Relaxed structures from a DFT study of an adlayer of dmap on Cu(111)

They can include metastable forms and reference structures, such as a clean host or a free molecule. Learned potentials proposed many of the starting structures, and made any amorphous part.

A slab (C35Cu100H84N7O7), relaxed in rev-vdW-DF2 with the first 50 atoms held:
233
Lattice="12.7551 0 0 -6.3776 11.0463 0 0 0 27.5" pbc="T T F"
Cu 1.275 0.736 6
Cu 3.826 0.736 6
Cu 6.378 0.736 6
Cu 8.929 0.736 6
Cu 11.48 0.736 6
Cu 0 2.946 6
Cu 2.551 2.946 6
Cu 5.102 2.946 6
Cu 7.653 2.946 6
Cu 10.204 2.946 6
Cu -1.276 5.155 6
Cu 1.275 5.155 6
Cu 3.826 5.155 6
Cu 6.378 5.155 6
Cu 8.929 5.155 6
Cu -2.551 7.364 6
Cu 0 7.364 6
Cu 2.551 7.364 6
Cu 5.102 7.364 6
Cu 7.653 7.364 6
Cu -3.827 9.573 6
Cu -1.276 9.573 6
Cu 1.275 9.573 6
Cu 3.826 9.573 6
Cu 6.378 9.573 6
Cu 0 0 8.083
Cu 2.551 0 8.083
Cu 5.102 0 8.083
Cu 7.653 0 8.083
Cu 10.204 0 8.083
Cu -1.276 2.209 8.083
Cu 1.276 2.209 8.083
Cu 3.826 2.209 8.083
Cu 6.378 2.209 8.083
Cu 8.929 2.209 8.083
Cu -2.551 4.418 8.083
Cu 0 4.418 8.083
Cu 2.551 4.418 8.083
Cu 5.102 4.418 8.083
Cu 7.653 4.418 8.083
Cu -3.827 6.628 8.083
Cu -1.276 6.628 8.083
Cu 1.275 6.628 8.083
Cu 3.826 6.628 8.083
Cu 6.378 6.628 8.083
Cu -5.102 8.837 8.083
Cu -2.551 8.837 8.083
Cu 0 8.837 8.083
Cu 2.551 8.837 8.083
Cu 5.102 8.837 8.083
Cu 0.005 1.465 10.136
Cu 2.513 1.466 10.137
Cu 5.099 1.5 10.13
Cu -1.291 3.692 10.128
Cu 1.28 3.7 10.134
Cu 6.389 3.676 10.149
Cu 7.667 5.899 10.147
Cu -1.292 8.095 10.134
Cu 1.269 8.112 10.119
Cu 3.847 8.113 10.147
Cu -2.565 10.315 10.137
Cu 2.542 10.309 10.139
Cu 7.677 1.477 10.17
Cu 10.198 1.465 10.164
Cu 3.866 3.709 10.191
Cu 8.902 3.689 10.167
Cu -2.549 5.903 10.21
Cu -0.016 5.861 10.183
Cu 2.53 5.863 10.17
Cu 5.068 5.919 10.169
Cu -3.814 8.125 10.168
Cu 6.382 8.124 10.159
Cu -5.122 10.303 10.241
Cu -0.006 10.291 10.163
Cu 5.12 10.289 10.188
Cu 6.354 0.711 12.124
Cu 3.825 0.786 12.123
Cu 0.019 2.94 12.12
Cu 10.201 2.9 12.148
Cu 2.576 2.955 12.134
Cu 6.364 5.195 12.114
Cu 0.011 7.357 12.117
Cu 2.544 7.38 12.091
Cu 11.501 0.744 12.167
Cu 5.146 7.394 12.24
Cu 7.674 7.386 12.155
Cu 1.224 9.526 12.242
Cu -1.286 9.609 12.197
Cu 3.829 9.579 12.189
Cu 8.942 0.727 12.259
Cu 1.285 0.775 12.289
Cu 7.66 2.891 12.277
Cu 5.116 2.966 12.27
Cu 1.263 5.114 12.295
Cu -1.262 5.163 12.28
Cu 3.803 5.214 12.319
Cu 8.825 5.195 12.251
Cu -2.531 7.372 12.262
Cu -3.829 9.624 12.253
Cu 6.39 9.565 12.436
O 10.075 4.379 13.585
O 2.559 10.172 13.674
O -2.343 8.834 13.776
O 6.475 3.103 13.879
O 0.734 0.374 14.085
O 0.786 5.193 14.147
O 5.844 8.509 14.059
H 5.652 0.539 14.229
H -1.243 2.288 14.193
H 0.245 7.93 14.17
H 3.278 1.396 14.254
H 3.742 7.588 14.335
N 3.655 5.508 14.432
H -4.228 7.713 14.395
H 3.09 3.5 14.487
H 5.576 4.612 14.503
H 2.076 6.9 14.522
H 5.518 6.391 14.554
H 10.984 0.453 14.714
H 7.359 0.783 14.712
H 7.339 6.419 14.72
H -1.033 6.772 14.668
H -0.589 3.8 14.846
C 3.127 6.819 14.819
H 9.228 3.058 14.915
C 10.089 3.746 14.888
C 5.039 5.475 14.901
C -0.543 7.722 14.926
C 6.317 0.979 15
C -1.35 3.033 15.002
C -1.546 8.838 14.981
H 3.886 9.306 14.985
H -1.028 9.806 15.043
C 3.085 10.058 15.019
H -3.269 10.836 14.995
C 2.864 0.852 15.127
H 1.112 2.096 15.136
C 6.092 2.456 15.098
C 2.915 4.413 15.085
C 7.741 7.372 15.089
C 1.353 1.022 15.186
H 5.012 2.646 15.236
H 9.439 1.157 15.294
C 1.422 4.632 15.262
C 6.66 8.425 15.251
C 10.128 0.307 15.388
H 1.044 3.61 15.445
H 7.146 9.406 15.366
H 8.989 5.361 15.673
H 1.803 8.518 15.759
H 1.061 10.096 15.844
H -2.019 5.521 15.935
H 3.226 6.957 15.911
H -0.043 7.609 15.893
H 6.11 0.491 15.961
H 3.363 1.228 16.03
H -1.187 2.509 15.95
C 9.887 4.807 15.967
H 5.058 5.453 16.006
H 8.224 7.166 16.049
C 2.01 9.563 15.996
H 3.349 4.248 16.088
H -3.285 9.285 16.222
H 7.882 2.725 16.303
C 6.825 3.021 16.335
H 6.805 4.13 16.297
C -2.357 8.692 16.286
H 6.216 11.017 16.295
H 10.517 0.271 16.415
H -2.646 7.639 16.395
H 4.787 8.511 16.359
C 0.772 0.495 16.519
C 5.812 8.168 16.542
C 1.05 5.368 16.556
H 1.363 6.411 16.572
H -0.038 5.339 16.679
H 5.758 7.076 16.745
H -4.921 10.784 16.959
H 4.245 2.801 17.09
H 4.588 0.114 17.195
H 2.194 2.666 17.228
N 9.654 4.291 17.325
H 8.698 0.692 17.438
H 1.501 4.863 17.425
N 2.438 9.639 17.4
N 0.458 1.524 17.52
N -1.55 9.082 17.459
N 6.263 2.49 17.583
H -1.214 3.334 17.58
H 7.863 5.377 17.61
H -4.458 8.426 17.603
N 6.241 8.852 17.77
C 4.947 3.001 17.904
H 2.514 7.582 17.868
C 1.646 2.174 18.039
C -1.881 10.399 17.977
C 2.011 10.875 18.036
C -1.907 3.995 18.11
H 4.948 4.101 18.106
C 8.855 5.256 18.068
H -3.415 6.248 18.111
H 0.897 8.33 18.09
H -1.249 7.123 18.173
C 1.986 8.494 18.181
H 0.91 10.933 18.155
H 11.55 0.466 18.275
C 7.484 8.371 18.331
H -1.352 4.914 18.404
H 4.284 9.187 18.412
H -2.913 10.447 18.391
H 2.334 1.456 18.541
H 8.169 2.5 18.486
C -1.567 8.109 18.54
C -0.286 0.948 18.634
H 7.399 7.322 18.696
H 4.569 2.497 18.808
C 7.115 2.632 18.756
H 1.36 2.942 18.775
C 5.208 8.732 18.785
H -1.179 10.666 18.783
H 10.538 3.49 19.039
H -2.563 7.999 19.023
H 2.477 10.963 19.032
H 8.718 4.915 19.104
H 5.01 7.664 19.054
H 0.307 0.184 19.183
H 7.006 3.628 19.233
H 2.224 8.66 19.244
H -4.993 9.001 19.192
H -0.555 1.745 19.344
H -0.86 8.423 19.324
H 6.832 1.878 19.509
H 5.531 9.247 19.703

A slab (C35Cu100H84N7O7), relaxed in rev-vdW-DF2 with the first 50 atoms held:
233
Lattice="12.7551 0 0 -6.3776 11.0463 0 0 0 27.5" pbc="T T F"
Cu 1.275 0.736 6
Cu 3.826 0.736 6
Cu 6.378 0.736 6
Cu 8.929 0.736 6
Cu 11.48 0.736 6
Cu 0 2.946 6
Cu 2.551 2.946 6
Cu 5.102 2.946 6
Cu 7.653 2.946 6
Cu 10.204 2.946 6
Cu -1.276 5.155 6
Cu 1.275 5.155 6
Cu 3.826 5.155 6
Cu 6.378 5.155 6
Cu 8.929 5.155 6
Cu -2.551 7.364 6
Cu 0 7.364 6
Cu 2.551 7.364 6
Cu 5.102 7.364 6
Cu 7.653 7.364 6
Cu -3.827 9.573 6
Cu -1.276 9.573 6
Cu 1.275 9.573 6
Cu 3.826 9.573 6
Cu 6.378 9.573 6
Cu 0 0 8.083
Cu 2.551 0 8.083
Cu 5.102 0 8.083
Cu 7.653 0 8.083
Cu 10.204 0 8.083
Cu -1.276 2.209 8.083
Cu 1.276 2.209 8.083
Cu 3.826 2.209 8.083
Cu 6.378 2.209 8.083
Cu 8.929 2.209 8.083
Cu -2.551 4.418 8.083
Cu 0 4.418 8.083
Cu 2.551 4.418 8.083
Cu 5.102 4.418 8.083
Cu 7.653 4.418 8.083
Cu -3.827 6.628 8.083
Cu -1.276 6.628 8.083
Cu 1.275 6.628 8.083
Cu 3.826 6.628 8.083
Cu 6.378 6.628 8.083
Cu -5.102 8.837 8.083
Cu -2.551 8.837 8.083
Cu 0 8.837 8.083
Cu 2.551 8.837 8.083
Cu 5.102 8.837 8.083
Cu 2.541 1.476 10.131
Cu 5.115 1.462 10.13
Cu 2.549 5.886 10.139
Cu -3.842 8.091 10.129
Cu -1.279 8.117 10.128
Cu 1.274 8.118 10.109
Cu 3.832 8.123 10.121
Cu 6.398 8.103 10.14
Cu 0.001 10.325 10.148
Cu 2.546 10.347 10.145
Cu 0.011 1.493 10.15
Cu 10.17 1.491 10.16
Cu -1.266 3.679 10.177
Cu 1.268 3.707 10.177
Cu 3.803 3.698 10.154
Cu 6.396 3.692 10.15
Cu 8.905 3.695 10.175
Cu -2.553 5.855 10.157
Cu 0.005 5.865 10.198
Cu 5.112 5.856 10.184
Cu 7.659 5.889 10.237
Cu -5.117 10.332 10.168
Cu -2.563 10.293 10.152
Cu 5.103 10.298 10.15
Cu 7.643 1.487 10.29
Cu 3.806 0.735 12.125
Cu 11.482 0.761 12.114
Cu 5.075 2.932 12.103
Cu -2.524 7.361 12.108
Cu 0.014 7.381 12.147
Cu 2.55 7.404 12.096
Cu 5.092 7.379 12.116
Cu 1.276 9.555 12.145
Cu 2.574 2.948 12.167
Cu 10.191 2.91 12.18
Cu 0.009 2.975 12.238
Cu 7.648 7.328 12.249
Cu -1.277 9.515 12.216
Cu -3.815 9.587 12.172
Cu 3.817 9.551 12.215
Cu 6.324 9.61 12.223
Cu 1.275 0.696 12.256
Cu 6.335 0.711 12.294
Cu 8.929 0.768 12.341
Cu 7.596 2.963 12.324
Cu -1.177 5.216 12.307
Cu 1.297 5.219 12.343
Cu 3.83 5.185 12.262
Cu 6.326 5.176 12.333
Cu 8.933 5.207 12.289
O -2.479 4.367 13.603
O -5.071 8.801 13.632
O 1.405 2.152 13.678
O 2.868 10.412 13.79
O -0.966 10.628 13.834
O 7.168 4.312 13.919
O 2.655 5.387 13.889
H 0.715 8.616 14.105
H 11.332 2.159 14.33
H 4.754 6.969 14.258
H 3.785 3.195 14.363
H -3.171 7.37 14.411
H -2.439 9.005 14.399
H 5.317 9.428 14.406
H 11.671 0.154 14.538
H 6.021 1.809 14.469
H 2.3 7.361 14.482
H 3.728 1.408 14.56
H 7.729 2.084 14.872
C 2.757 6.427 14.872
C -3.127 8.343 14.937
C 1.89 2.414 15.015
C 3.4 2.373 14.986
H -0.386 3.425 15.04
C 10.286 3.909 14.967
H 5.437 4.056 15.027
C -4.525 8.922 14.96
C -0.25 10.293 15.042
C 4.96 10.267 15.023
C -1.353 2.912 15.133
H 9.31 3.428 15.145
C 6.51 3.814 15.102
C 0.222 8.854 15.07
C 3.45 10.247 15.096
H 0.642 10.928 15.051
C 6.697 2.32 15.17
C 4.208 6.72 15.191
H -0.595 8.129 15.208
H -4.5 10.002 15.191
H 1.558 3.433 15.272
H 3.114 9.256 15.459
H 9.44 1.248 15.554
H -3.156 5.805 15.616
H 4.71 5.856 15.643
H 6.357 8.088 15.64
H 0.411 0.98 15.678
H -1.384 5.637 15.664
H 0.914 5.779 15.709
C -2.347 5.117 15.895
H 4.295 7.588 15.858
H -2.729 8.152 15.943
H 0.976 8.684 15.851
C 9.29 0.271 16.04
H 4.792 0.587 16.031
H 3.84 2.467 15.99
C 7.378 8.213 16.019
H 5.443 10.206 16.011
C 1.323 1.443 16.07
H 11.371 2.385 16.093
C 1.935 5.959 16.086
H 8.206 0.13 16.183
H 2.061 0.624 16.226
H 6.538 1.937 16.186
H 7.79 7.192 16.159
H 6.875 5.564 16.331
C -1.111 10.678 16.265
H 8.146 4.318 16.432
C 7.063 4.473 16.384
H 2.336 4.972 16.396
H -1.918 9.938 16.391
H 4.512 4.303 17.041
N 1.829 6.863 17.245
H -3.669 10.05 17.238
N 0.975 2.095 17.335
N -2.509 4.821 17.314
N 7.29 8.94 17.295
N 9.931 0.331 17.358
H 2.648 3.37 17.443
H -0.488 4.097 17.412
H -0.254 6.602 17.39
H 4.112 9.352 17.494
N -0.374 10.854 17.526
H 9.186 2.273 17.601
N 6.497 3.884 17.607
H 0.433 8.917 17.639
H 12.092 0.813 17.711
H 8.894 6.37 17.684
H 3.896 6.949 17.662
H 5.586 7.844 17.827
H 5.202 1.714 17.903
C 5.177 4.385 17.911
C -4.191 9.332 17.879
H -1.706 2.994 18.037
C -1.442 4.053 17.955
C 0.643 6.513 18.015
H -2.169 6.838 17.993
C 2.103 2.648 18.057
C -2.898 6.001 18.059
H -3.508 8.484 18.083
C 3.537 10.1 18.052
C 0.221 1.219 18.223
C 9.219 1.324 18.153
H 5.212 5.448 18.224
C 2.949 6.769 18.169
C -0.166 9.608 18.237
H 2.511 9.707 18.2
C 6.531 8.176 18.271
C 5.328 0.748 18.407
H 8.17 1.022 18.354
H 2.819 1.871 18.403
H 0.706 5.477 18.403
H -1.128 9.107 18.501
H 0.831 0.379 18.61
H 8.369 3.81 18.564
H 7.069 7.272 18.632
H 4.335 0.375 18.748
H 4.733 3.81 18.74
H 2.997 5.77 18.655
C 7.324 4.031 18.795
H -4.38 9.833 18.841
H 1.734 3.184 18.948
H 0.541 7.183 18.881
H -1.275 4.428 18.976
H 2.833 7.523 18.963
H 4.012 10.22 19.04
H 9.738 1.485 19.112
H -0.118 1.804 19.094
H -3.028 5.754 19.123
H 6.303 8.807 19.144
H 7.274 5.059 19.222
H 0.376 9.804 19.176
H 5.945 0.915 19.305
H 6.968 3.336 19.574

A slab (C40Cu100H96N8O8), relaxed in rev-vdW-DF2 with the first 50 atoms held:
252
Lattice="12.7551 0 0 -6.3776 11.0463 0 0 0 27.5" pbc="T T F"
Cu 1.275 0.736 6
Cu 3.826 0.736 6
Cu 6.378 0.736 6
Cu 8.929 0.736 6
Cu 11.48 0.736 6
Cu 0 2.946 6
Cu 2.551 2.946 6
Cu 5.102 2.946 6
Cu 7.653 2.946 6
Cu 10.204 2.946 6
Cu -1.276 5.155 6
Cu 1.275 5.155 6
Cu 3.826 5.155 6
Cu 6.378 5.155 6
Cu 8.929 5.155 6
Cu -2.551 7.364 6
Cu 0 7.364 6
Cu 2.551 7.364 6
Cu 5.102 7.364 6
Cu 7.653 7.364 6
Cu -3.827 9.573 6
Cu -1.276 9.573 6
Cu 1.275 9.573 6
Cu 3.826 9.573 6
Cu 6.378 9.573 6
Cu 0 0 8.083
Cu 2.551 0 8.083
Cu 5.102 0 8.083
Cu 7.653 0 8.083
Cu 10.204 0 8.083
Cu -1.276 2.209 8.083
Cu 1.276 2.209 8.083
Cu 3.826 2.209 8.083
Cu 6.378 2.209 8.083
Cu 8.929 2.209 8.083
Cu -2.551 4.418 8.083
Cu 0 4.418 8.083
Cu 2.551 4.418 8.083
Cu 5.102 4.418 8.083
Cu 7.653 4.418 8.083
Cu -3.827 6.628 8.083
Cu -1.276 6.628 8.083
Cu 1.275 6.628 8.083
Cu 3.826 6.628 8.083
Cu 6.378 6.628 8.083
Cu -5.102 8.837 8.083
Cu -2.551 8.837 8.083
Cu 0 8.837 8.083
Cu 2.551 8.837 8.083
Cu 5.102 8.837 8.083
Cu 5.128 1.448 10.126
Cu 7.634 1.428 10.118
Cu 0.002 1.46 10.146
Cu 2.554 1.457 10.13
Cu 1.253 3.687 10.105
Cu 3.827 3.727 10.12
Cu 6.389 3.683 10.107
Cu -0.014 5.918 10.099
Cu 7.646 5.876 10.124
Cu -3.82 8.111 10.148
Cu 6.371 8.091 10.149
Cu 5.065 10.308 10.128
Cu 10.175 1.487 10.182
Cu -1.312 3.651 10.175
Cu 8.948 3.66 10.168
Cu -2.558 5.941 10.152
Cu 5.108 5.924 10.196
Cu 2.547 5.952 10.158
Cu -1.294 8.139 10.193
Cu 1.295 8.126 10.232
Cu -5.114 10.332 10.154
Cu -2.526 10.31 10.15
Cu 2.538 10.278 10.215
Cu 3.819 8.1 10.256
Cu 0.007 10.323 10.354
Cu 3.884 0.75 12.145
Cu 11.453 0.751 12.146
Cu 7.622 2.806 12.078
Cu 5.084 2.889 12.071
Cu 2.545 2.976 12.084
Cu -1.268 5.146 12.11
Cu 8.983 5.067 12.107
Cu 1.225 5.156 12.097
Cu -0.037 7.331 12.144
Cu 7.638 7.359 12.127
Cu -3.841 9.624 12.134
Cu 6.373 9.617 12.114
Cu 8.862 0.717 12.192
Cu 0.01 2.938 12.172
Cu 6.367 5.09 12.165
Cu 3.762 5.162 12.186
Cu 1.3 0.782 12.259
Cu 5.135 7.367 12.32
Cu 3.816 9.641 12.309
Cu -2.52 7.428 12.356
Cu -1.276 9.624 12.372
Cu 10.248 2.857 12.519
Cu 2.466 7.414 12.489
Cu 1.24 9.624 12.456
Cu 6.273 0.754 13.192
O 8.738 6.421 13.559
O 5.299 9.004 13.723
H 3.472 1.798 13.904
O 3.495 6.269 13.857
H 7.391 2.713 13.952
H 8.601 4.09 13.967
O -2.265 8.9 13.952
O 0.929 1.126 14.098
H 7.713 8.407 14.126
O 1.441 8.601 14.127
H 5.235 3.034 14.248
H 2.372 3.963 14.203
N 6.576 4.654 14.167
H 0.268 5.154 14.159
H -4.83 10.157 14.239
H 0.034 3.388 14.348
H -0.121 7.255 14.292
O 10.358 3.159 14.432
C 7.663 3.711 14.356
H 4.523 4.69 14.376
H 3.401 0.077 14.473
H 10.867 0.644 14.522
H 2.867 10.752 14.5
H -1.73 6.492 14.573
H 6.17 6.66 14.56
C 5.345 4.049 14.662
C -5.259 9.284 14.743
C 3.234 1.129 14.764
C 0.109 4.338 14.914
C 6.838 5.873 14.945
C 8.283 6.317 14.913
C 6.016 9.463 14.911
C -0.978 7.176 14.983
H 5.841 10.534 14.966
O 6.454 1.326 15.066
C 2.822 5.909 15.081
H 1.874 6.464 15.078
C 1.815 1.383 15.18
C 2.446 4.427 15.213
C -1.565 8.551 15.166
H -0.607 1.554 15.319
H 9.755 4.769 15.255
H 8.266 7.332 15.307
H 3.119 8.439 15.267
C 2.142 8.937 15.335
H -0.754 9.284 15.292
C 11.131 1.186 15.445
H 7.815 3.473 15.412
H -0.856 4.515 15.375
C 2.34 10.42 15.411
H 1.387 10.96 15.438
H 3.944 1.386 15.543
H 1.681 2.434 15.457
C 10.233 2.37 15.605
H -4.772 9.196 15.715
H 9.179 2.057 15.756
H 3.217 3.874 15.766
H 5.391 3.953 15.758
C 9.191 5.513 15.827
N 1.174 4.26 15.858
H -0.579 6.74 15.904
H 5.362 7.72 15.933
H 6.583 5.686 16.005
H 4.688 5.982 16.145
C 5.453 8.781 16.167
H 11.097 0.499 16.302
H 5.075 2.223 16.339
H -2.853 6.155 16.345
C 3.643 6.219 16.334
H 4.439 9.158 16.326
H -2.972 9.64 16.347
H 2.949 10.697 16.277
C 5.948 1.538 16.358
H -3.291 7.924 16.36
C -2.485 8.664 16.414
H 0.515 0.19 16.505
C 1.493 0.673 16.537
H 1.312 7.334 16.543
H -1.755 10.913 16.51
H 8.612 4.987 16.6
C 1.427 8.415 16.63
H 3.571 7.245 16.687
H 0.409 8.821 16.704
H -4.156 10.908 16.732
H -1.979 4.174 16.762
C 10.707 3.098 16.927
H -0.075 10.552 16.885
C 5.516 0.248 16.999
H 7.367 3.142 16.976
H 7.668 7.471 17.11
H 3.253 2.634 17.21
H -1.021 2.741 17.155
C 0.964 4.716 17.209
H 3.333 5.561 17.154
H 0.781 5.801 17.298
C 6.885 2.243 17.381
N 6.192 8.957 17.44
H -1.163 6.574 17.63
N 1.466 1.599 17.68
H 7.707 1.574 17.656
H 0.113 4.188 17.651
N -1.824 8.598 17.737
H 1.839 4.477 17.824
H 5.458 4.454 17.772
C 6.912 7.759 17.846
N 2.163 8.672 17.894
H 1.739 10.738 17.906
H 9.916 0.834 17.988
C 2.772 2.118 18.049
H 6.229 6.892 18.006
H 5.311 0.381 18.066
N 9.841 2.924 18.097
C -1.699 7.261 18.291
H 4.673 10.163 18.274
H 3.471 1.333 18.397
H -2.819 10.359 18.366
H 2.447 6.652 18.494
H -2.696 6.825 18.518
C 5.296 9.303 18.541
H -0.105 0.566 18.59
N 6.103 2.621 18.571
C 1.732 9.88 18.58
C 10.02 1.633 18.73
C 5.891 4.047 18.697
H 9.8 4.946 18.655
C -2.539 9.376 18.746
C 0.88 0.962 18.846
H 7.431 7.947 18.798
H 4.615 8.468 18.806
H 2.664 2.839 18.876
H 6.829 4.612 18.915
C 2.054 7.596 18.876
H 0.703 9.779 18.991
C 10.048 3.969 19.084
H -3.467 8.87 19.089
H 1.494 0.117 19.237
H 11.016 1.539 19.21
H -1.144 7.313 19.242
H 1.009 7.432 19.217
H 5.892 9.558 19.431
H 2.417 10.087 19.419
H 9.256 1.481 19.505
H -1.659 4.007 19.468
H 5.178 4.253 19.513
H -1.893 9.517 19.63
H 6.687 0.957 19.715
H 0.769 1.703 19.655
C 6.522 2.037 19.83
H 2.646 7.871 19.765
H 9.386 3.796 19.947
H 7.454 2.49 20.24
H 5.729 2.179 20.583

A slab (C40Cu100H96N8O8), relaxed in rev-vdW-DF2 with the first 50 atoms held:
252
Lattice="12.7551 0 0 -6.3776 11.0463 0 0 0 27.5" pbc="T T F"
Cu 1.275 0.736 6
Cu 3.826 0.736 6
Cu 6.378 0.736 6
Cu 8.929 0.736 6
Cu 11.48 0.736 6
Cu 0 2.946 6
Cu 2.551 2.946 6
Cu 5.102 2.946 6
Cu 7.653 2.946 6
Cu 10.204 2.946 6
Cu -1.276 5.155 6
Cu 1.275 5.155 6
Cu 3.826 5.155 6
Cu 6.378 5.155 6
Cu 8.929 5.155 6
Cu -2.551 7.364 6
Cu 0 7.364 6
Cu 2.551 7.364 6
Cu 5.102 7.364 6
Cu 7.653 7.364 6
Cu -3.827 9.573 6
Cu -1.276 9.573 6
Cu 1.275 9.573 6
Cu 3.826 9.573 6
Cu 6.378 9.573 6
Cu 0 0 8.083
Cu 2.551 0 8.083
Cu 5.102 0 8.083
Cu 7.653 0 8.083
Cu 10.204 0 8.083
Cu -1.276 2.209 8.083
Cu 1.276 2.209 8.083
Cu 3.826 2.209 8.083
Cu 6.378 2.209 8.083
Cu 8.929 2.209 8.083
Cu -2.551 4.418 8.083
Cu 0 4.418 8.083
Cu 2.551 4.418 8.083
Cu 5.102 4.418 8.083
Cu 7.653 4.418 8.083
Cu -3.827 6.628 8.083
Cu -1.276 6.628 8.083
Cu 1.275 6.628 8.083
Cu 3.826 6.628 8.083
Cu 6.378 6.628 8.083
Cu -5.102 8.837 8.083
Cu -2.551 8.837 8.083
Cu 0 8.837 8.083
Cu 2.551 8.837 8.083
Cu 5.102 8.837 8.083
Cu 7.638 1.431 10.118
Cu 0.03 1.468 10.139
Cu 5.127 1.454 10.108
Cu -1.309 3.675 10.132
Cu 1.288 3.681 10.143
Cu 6.38 3.676 10.11
Cu -0.014 5.906 10.093
Cu 7.621 5.875 10.146
Cu -3.833 8.11 10.146
Cu 6.367 8.097 10.149
Cu -2.527 10.306 10.134
Cu 5.084 10.311 10.12
Cu 2.569 1.48 10.168
Cu 10.186 1.503 10.163
Cu 3.795 3.712 10.193
Cu 8.936 3.683 10.199
Cu -2.594 5.942 10.162
Cu 2.55 5.946 10.176
Cu 5.095 5.904 10.207
Cu -1.299 8.127 10.173
Cu 1.302 8.122 10.216
Cu 3.823 8.095 10.226
Cu -5.102 10.343 10.171
Cu 2.554 10.294 10.175
Cu 0.009 10.315 10.267
Cu 3.923 0.72 12.113
Cu 11.494 0.777 12.121
Cu 7.606 2.783 12.099
Cu 5.093 2.855 12.083
Cu -0.041 2.961 12.108
Cu -1.316 5.178 12.081
Cu 1.218 5.17 12.104
Cu -0.028 7.341 12.123
Cu 7.62 7.385 12.138
Cu -3.821 9.617 12.134
Cu 6.407 9.636 12.147
Cu 8.904 0.737 12.169
Cu 6.333 5.035 12.197
Cu 8.914 5.116 12.187
Cu 3.869 9.628 12.225
Cu 1.3 0.79 12.318
Cu 2.547 2.933 12.302
Cu 3.736 5.171 12.251
Cu -2.53 7.41 12.332
Cu 5.126 7.355 12.283
Cu -1.212 9.621 12.305
Cu 1.261 9.675 12.335
Cu 10.208 2.91 12.409
Cu 2.492 7.428 12.488
Cu 6.569 0.711 13.507
O 8.496 6.466 13.648
O 5.424 8.944 13.75
O -2.267 8.879 13.842
H 4.362 0.967 13.927
O 3.481 6.283 13.935
O 1.864 1.96 14.014
H 7.483 2.723 14.005
H 0.408 5.504 13.971
O 1.636 8.779 14.016
H 0.224 3.721 14.051
H 3.491 10.74 14.062
N 6.431 4.541 14.218
H 5.248 2.807 14.291
O 10.307 3.427 14.259
H 8.53 4.177 14.256
H -4.812 9.104 14.302
H 11.43 1.085 14.389
H 2.357 4.054 14.394
H 4.353 4.373 14.395
H -0.104 7.365 14.423
H -3.21 10.729 14.355
H -5.269 10.824 14.361
C 7.585 3.708 14.514
H 5.693 6.451 14.503
H -1.723 6.591 14.576
C 3.678 0.57 14.725
C 5.245 3.833 14.699
C 0.101 4.647 14.65
H -0.96 4.757 14.85
C 6.491 5.823 14.925
C 7.846 6.5 14.919
C -5.371 9.859 14.878
C -1.008 7.281 15.047
C 5.922 9.521 14.991
C 2.947 10.58 15.017
H 8.482 0.236 15.094
C 2.738 1.665 15.119
H 1.863 6.678 15.118
H 7.633 7.553 15.142
H 3.334 8.484 15.097
C -1.643 8.634 15.134
C 2.469 9.16 15.115
H 5.392 10.465 15.095
H -0.242 2.219 15.214
C 2.76 6.042 15.164
C 11.561 1.686 15.307
H 3.344 2.554 15.319
C 2.299 4.597 15.348
H -0.855 9.4 15.255
H 4.37 0.266 15.508
O 6.76 0.964 15.491
C 10.422 2.668 15.451
H 7.61 3.409 15.566
H 9.469 2.137 15.664
H 5.282 3.76 15.8
N 0.932 4.521 15.792
H 3.652 10.803 15.825
H 5.484 7.632 15.877
H -4.9 9.938 15.861
H 6.256 5.64 15.991
H -3.051 6.32 16.038
H -0.727 6.872 16.019
H -3.597 8.315 15.962
H 2.931 4.106 16.091
C 8.672 5.979 16.082
H 0.996 1.042 16.219
H 11.621 1.015 16.178
H 8.658 4.895 16.186
C 5.546 8.663 16.209
H -2.069 4.616 16.337
C -2.65 8.736 16.307
H 5.16 1.928 16.394
H 4.524 5.865 16.392
C 3.541 6.336 16.443
H 1.245 7.961 16.392
C 1.671 8.967 16.431
H 0.844 9.692 16.393
C 2.019 1.327 16.465
H 4.535 8.959 16.541
H -2.867 9.798 16.521
C 6.069 1.36 16.656
C -1.997 3.582 16.679
H 3.64 7.386 16.694
H 2.508 0.43 16.909
H -0.943 3.397 16.943
H -1.166 10.427 16.894
C 0.665 5.236 17.022
H 0.963 6.295 16.992
H 8.239 6.396 17.002
H 7.269 3.17 17.109
H -0.394 5.214 17.279
H 3.038 5.848 17.286
H 8.957 0.108 17.43
H 3.981 2.886 17.438
N 6.429 8.688 17.381
H -6.199 10.78 17.371
C 5.627 0.173 17.511
N 1.933 2.383 17.476
H -0.244 8.197 17.494
C 6.908 2.264 17.605
N -2.338 8.012 17.557
N 2.461 9.075 17.674
H 1.229 4.749 17.833
H 7.814 1.71 17.881
N 9.912 3.482 17.873
H 6.149 6.652 17.859
H 10.349 1.435 17.992
H -0.011 1.815 18.017
H 5.619 4.551 18.024
H 0.103 10.79 18.043
C 3.176 2.683 18.149
H -4.358 8.184 18.061
C 6.375 9.964 18.073
H -2.814 5.578 18.18
C -1.057 8.16 18.215
C 2.6 10.404 18.224
H 4.876 0.468 18.257
C 6.034 7.64 18.32
H 1.962 7.153 18.427
C 0.941 2.075 18.485
C -3.377 8.263 18.538
H 5.392 10.14 18.558
C 10.203 2.292 18.654
C 10.07 4.644 18.741
H 4.982 7.748 18.657
H 3.516 1.854 18.808
N 6.161 2.683 18.805
H 3.05 3.578 18.782
C 2.141 8.174 18.772
H 3.548 10.488 18.78
C 6.058 4.121 18.937
H -0.895 7.289 18.875
H -0.993 9.066 18.852
H -5.605 10.004 18.853
H 1.795 10.652 18.947
H -3.289 9.287 18.976
H 1.25 1.233 19.149
H 0.78 2.955 19.13
H 7.039 4.621 19.112
H -1.682 4.67 19.231
H 6.679 7.68 19.211
H 9.376 2.065 19.343
H 11.12 2.412 19.27
H -3.296 7.542 19.369
H 1.258 8.508 19.358
H 9.319 4.605 19.548
H 2.995 8.149 19.472
H 5.391 4.378 19.776
H 6.609 0.975 19.951
C 6.562 2.066 20.055
H 7.55 2.422 20.427
H 5.816 2.296 20.833
